Relaxed structures from a DFT study of CH3I adsorbed on Cu(111)

They can include metastable forms and reference structures, such as a clean host or a free molecule. Learned potentials proposed many of the starting structures, and made any amorphous part.

A slab (CCu64H3I), relaxed in rev-vdW-DF2 with the first 32 atoms held:
69
Lattice="10.2041 0 0 -5.102 8.837 0 0 0 25" pbc="T T F"
Cu 1.276 0.736 6
Cu 3.826 0.736 6
Cu 6.378 0.736 6
Cu 8.929 0.736 6
Cu 0 2.946 6
Cu 2.551 2.946 6
Cu 5.102 2.946 6
Cu 7.653 2.946 6
Cu -1.276 5.155 6
Cu 1.275 5.155 6
Cu 3.826 5.155 6
Cu 6.378 5.155 6
Cu -2.551 7.364 6
Cu 0 7.364 6
Cu 2.551 7.364 6
Cu 5.102 7.364 6
Cu 0 0 8.083
Cu 2.551 0 8.083
Cu 5.102 0 8.083
Cu 7.653 0 8.083
Cu -1.276 2.209 8.083
Cu 1.275 2.209 8.083
Cu 3.826 2.209 8.083
Cu 6.378 2.209 8.083
Cu -2.551 4.418 8.083
Cu 0 4.418 8.083
Cu 2.551 4.418 8.083
Cu 5.102 4.418 8.083
Cu -3.827 6.628 8.083
Cu -1.276 6.628 8.083
Cu 1.276 6.628 8.083
Cu 3.826 6.628 8.083
Cu -0.037 1.492 10.144
Cu 2.514 1.495 10.14
Cu 5.074 1.494 10.141
Cu 7.623 1.494 10.143
Cu -1.309 3.696 10.138
Cu 1.24 3.701 10.146
Cu 6.346 3.701 10.148
Cu 2.519 5.912 10.15
Cu 5.069 5.913 10.149
Cu 3.794 8.121 10.144
Cu 3.794 3.704 10.151
Cu -2.583 5.92 10.158
Cu -0.036 5.919 10.158
Cu -3.851 8.117 10.163
Cu -1.308 8.116 10.155
Cu 1.231 8.116 10.164
Cu 1.23 0.773 12.203
Cu 3.787 0.797 12.166
Cu 6.343 0.772 12.198
Cu 8.888 0.761 12.212
Cu -0.039 2.966 12.213
Cu 2.508 2.975 12.215
Cu 5.063 2.977 12.214
Cu 7.612 2.965 12.215
Cu -1.318 5.144 12.181
Cu 1.244 5.169 12.204
Cu 3.787 5.181 12.216
Cu 6.332 5.173 12.207
Cu -2.606 7.391 12.243
Cu -0.025 7.394 12.248
Cu 2.52 7.389 12.211
Cu 5.054 7.39 12.213
I -1.247 7.207 14.74
H 3.276 0.963 15.257
H 5.067 0.706 15.371
C 4.079 0.347 15.67
H 3.988 0.196 16.749

A slab (CCu64H3I), relaxed in rev-vdW-DF2 with the first 32 atoms held:
69
Lattice="10.2041 0 0 -5.102 8.837 0 0 0 25" pbc="T T F"
Cu 1.276 0.736 6
Cu 3.826 0.736 6
Cu 6.378 0.736 6
Cu 8.929 0.736 6
Cu 0 2.946 6
Cu 2.551 2.946 6
Cu 5.102 2.946 6
Cu 7.653 2.946 6
Cu -1.276 5.155 6
Cu 1.275 5.155 6
Cu 3.826 5.155 6
Cu 6.378 5.155 6
Cu -2.551 7.364 6
Cu 0 7.364 6
Cu 2.551 7.364 6
Cu 5.102 7.364 6
Cu 0 0 8.083
Cu 2.551 0 8.083
Cu 5.102 0 8.083
Cu 7.653 0 8.083
Cu -1.276 2.209 8.083
Cu 1.275 2.209 8.083
Cu 3.826 2.209 8.083
Cu 6.378 2.209 8.083
Cu -2.551 4.418 8.083
Cu 0 4.418 8.083
Cu 2.551 4.418 8.083
Cu 5.102 4.418 8.083
Cu -3.827 6.628 8.083
Cu -1.276 6.628 8.083
Cu 1.276 6.628 8.083
Cu 3.826 6.628 8.083
Cu 5.069 1.494 10.15
Cu 7.62 1.494 10.149
Cu 6.344 3.703 10.144
Cu -2.588 5.91 10.144
Cu -0.037 5.913 10.14
Cu 2.522 5.913 10.14
Cu 5.072 5.912 10.143
Cu -3.861 8.114 10.138
Cu -1.311 8.12 10.146
Cu 3.794 8.12 10.148
Cu -0.032 1.502 10.158
Cu 2.515 1.5 10.158
Cu -1.3 3.698 10.164
Cu 1.243 3.698 10.155
Cu 3.782 3.698 10.164
Cu 1.242 8.123 10.151
Cu 1.233 0.726 12.181
Cu 3.794 0.751 12.205
Cu 6.338 0.762 12.216
Cu 8.882 0.754 12.206
Cu -0.055 2.973 12.244
Cu 2.526 2.976 12.247
Cu 5.07 2.971 12.211
Cu 7.604 2.972 12.213
Cu -1.322 5.192 12.202
Cu 1.236 5.216 12.166
Cu 3.791 5.191 12.199
Cu 6.337 5.18 12.212
Cu -2.591 7.384 12.213
Cu -0.043 7.394 12.215
Cu 2.512 7.396 12.214
Cu 5.061 7.383 12.214
I 1.273 2.793 14.736
H 2.375 5.195 15.321
H 0.568 5.348 15.296
C 1.425 4.777 15.666
H 1.396 4.619 16.747

A slab (CCu64H3I), relaxed in rev-vdW-DF2 with the first 32 atoms held:
69
Lattice="10.2041 0 0 -5.102 8.837 0 0 0 25" pbc="T T F"
Cu 1.276 0.736 6
Cu 3.826 0.736 6
Cu 6.378 0.736 6
Cu 8.929 0.736 6
Cu 0 2.946 6
Cu 2.551 2.946 6
Cu 5.102 2.946 6
Cu 7.653 2.946 6
Cu -1.276 5.155 6
Cu 1.275 5.155 6
Cu 3.826 5.155 6
Cu 6.378 5.155 6
Cu -2.551 7.364 6
Cu 0 7.364 6
Cu 2.551 7.364 6
Cu 5.102 7.364 6
Cu 0 0 8.083
Cu 2.551 0 8.083
Cu 5.102 0 8.083
Cu 7.653 0 8.083
Cu -1.276 2.209 8.083
Cu 1.275 2.209 8.083
Cu 3.826 2.209 8.083
Cu 6.378 2.209 8.083
Cu -2.551 4.418 8.083
Cu 0 4.418 8.083
Cu 2.551 4.418 8.083
Cu 5.102 4.418 8.083
Cu -3.827 6.628 8.083
Cu -1.276 6.628 8.083
Cu 1.276 6.628 8.083
Cu 3.826 6.628 8.083
Cu -0.033 1.494 10.148
Cu 2.519 1.494 10.149
Cu 7.619 1.493 10.149
Cu -1.308 3.703 10.145
Cu 1.241 3.704 10.146
Cu -2.58 5.913 10.142
Cu -0.034 5.912 10.148
Cu 2.514 5.912 10.142
Cu 5.068 5.912 10.142
Cu -1.309 8.117 10.144
Cu 1.241 8.118 10.144
Cu 3.792 8.12 10.149
Cu 5.067 1.502 10.164
Cu 3.802 3.696 10.163
Cu 6.335 3.696 10.162
Cu -3.86 8.12 10.151
Cu 3.775 0.742 12.194
Cu 6.346 0.741 12.196
Cu 1.231 0.759 12.212
Cu 8.892 0.758 12.211
Cu -0.041 2.971 12.214
Cu 2.492 2.969 12.199
Cu 7.631 2.971 12.198
Cu -1.315 5.181 12.211
Cu 1.234 5.181 12.209
Cu 3.781 5.199 12.189
Cu 6.344 5.198 12.185
Cu -2.592 7.388 12.216
Cu -0.04 7.386 12.214
Cu 2.51 7.387 12.215
Cu 5.06 7.392 12.213
Cu 5.063 2.975 12.272
I 5.061 2.641 14.929
H 6.143 5.083 15.287
H 4.338 5.209 15.319
C 5.215 4.674 15.694
H 5.229 4.602 16.785

A slab (CCu64H3I), relaxed in rev-vdW-DF2 with the first 32 atoms held:
69
Lattice="10.2041 0 0 -5.102 8.837 0 0 0 25" pbc="T T F"
Cu 1.276 0.736 6
Cu 3.826 0.736 6
Cu 6.378 0.736 6
Cu 8.929 0.736 6
Cu 0 2.946 6
Cu 2.551 2.946 6
Cu 5.102 2.946 6
Cu 7.653 2.946 6
Cu -1.276 5.155 6
Cu 1.275 5.155 6
Cu 3.826 5.155 6
Cu 6.378 5.155 6
Cu -2.551 7.364 6
Cu 0 7.364 6
Cu 2.551 7.364 6
Cu 5.102 7.364 6
Cu 0 0 8.083
Cu 2.551 0 8.083
Cu 5.102 0 8.083
Cu 7.653 0 8.083
Cu -1.276 2.209 8.083
Cu 1.275 2.209 8.083
Cu 3.826 2.209 8.083
Cu 6.378 2.209 8.083
Cu -2.551 4.418 8.083
Cu 0 4.418 8.083
Cu 2.551 4.418 8.083
Cu 5.102 4.418 8.083
Cu -3.827 6.628 8.083
Cu -1.276 6.628 8.083
Cu 1.276 6.628 8.083
Cu 3.826 6.628 8.083
Cu -0.033 1.49 10.148
Cu 2.516 1.489 10.143
Cu 5.067 1.492 10.149
Cu -1.308 3.701 10.149
Cu 3.793 3.702 10.146
Cu 6.344 3.702 10.149
Cu -2.587 5.913 10.142
Cu 5.068 5.912 10.146
Cu -3.861 8.121 10.147
Cu -1.314 8.121 10.14
Cu 1.243 8.121 10.144
Cu 3.795 8.121 10.147
Cu 7.619 1.493 10.152
Cu 1.241 3.712 10.165
Cu -0.024 5.904 10.163
Cu 2.508 5.906 10.164
Cu 1.236 0.757 12.212
Cu 3.785 0.758 12.214
Cu 6.334 0.764 12.216
Cu 8.887 0.761 12.217
Cu 2.524 2.95 12.192
Cu -0.051 2.954 12.199
Cu 5.065 2.967 12.214
Cu 7.607 2.969 12.214
Cu -1.338 5.18 12.193
Cu 3.804 5.176 12.198
Cu 6.337 5.18 12.214
Cu -2.594 7.389 12.209
Cu -0.049 7.407 12.186
Cu 2.514 7.407 12.194
Cu 5.063 7.389 12.21
Cu 1.231 5.183 12.274
I 1.36 4.899 14.935
H -0.774 6.506 15.295
H 0.741 7.499 15.278
C 0.243 6.613 15.682
H 0.286 6.568 16.774

A slab (CCu64H3I), relaxed in rev-vdW-DF2 with the first 32 atoms held:
69
Lattice="10.2041 0 0 -5.102 8.837 0 0 0 25" pbc="T T F"
Cu 1.276 0.736 6
Cu 3.826 0.736 6
Cu 6.378 0.736 6
Cu 8.929 0.736 6
Cu 0 2.946 6
Cu 2.551 2.946 6
Cu 5.102 2.946 6
Cu 7.653 2.946 6
Cu -1.276 5.155 6
Cu 1.275 5.155 6
Cu 3.826 5.155 6
Cu 6.378 5.155 6
Cu -2.551 7.364 6
Cu 0 7.364 6
Cu 2.551 7.364 6
Cu 5.102 7.364 6
Cu 0 0 8.083
Cu 2.551 0 8.083
Cu 5.102 0 8.083
Cu 7.653 0 8.083
Cu -1.276 2.209 8.083
Cu 1.275 2.209 8.083
Cu 3.826 2.209 8.083
Cu 6.378 2.209 8.083
Cu -2.551 4.418 8.083
Cu 0 4.418 8.083
Cu 2.551 4.418 8.083
Cu 5.102 4.418 8.083
Cu -3.827 6.628 8.083
Cu -1.276 6.628 8.083
Cu 1.276 6.628 8.083
Cu 3.826 6.628 8.083
Cu 2.517 1.492 10.148
Cu 5.069 1.492 10.149
Cu 7.62 1.493 10.147
Cu 3.795 3.703 10.142
Cu 6.344 3.703 10.146
Cu -2.587 5.91 10.145
Cu -0.035 5.911 10.144
Cu 2.522 5.913 10.141
Cu 5.067 5.911 10.146
Cu -3.861 8.119 10.146
Cu -1.309 8.12 10.149
Cu 3.793 8.116 10.143
Cu -0.036 1.502 10.163
Cu -1.302 3.696 10.163
Cu 1.23 3.695 10.163
Cu 1.241 8.12 10.151
Cu 1.245 0.744 12.199
Cu 8.873 0.741 12.191
Cu 3.79 0.758 12.212
Cu 6.333 0.758 12.216
Cu 2.529 2.971 12.193
Cu 5.06 2.97 12.215
Cu 7.593 2.963 12.198
Cu -1.32 5.199 12.195
Cu 1.242 5.195 12.184
Cu 3.787 5.179 12.21
Cu 6.335 5.18 12.207
Cu -2.592 7.387 12.215
Cu -0.041 7.391 12.214
Cu 2.51 7.386 12.216
Cu 5.06 7.385 12.21
Cu -0.034 2.973 12.271
I -0.286 2.736 14.928
H 2.007 4.097 15.32
H 0.613 5.251 15.287
C 1.003 4.314 15.695
H 0.942 4.272 16.786
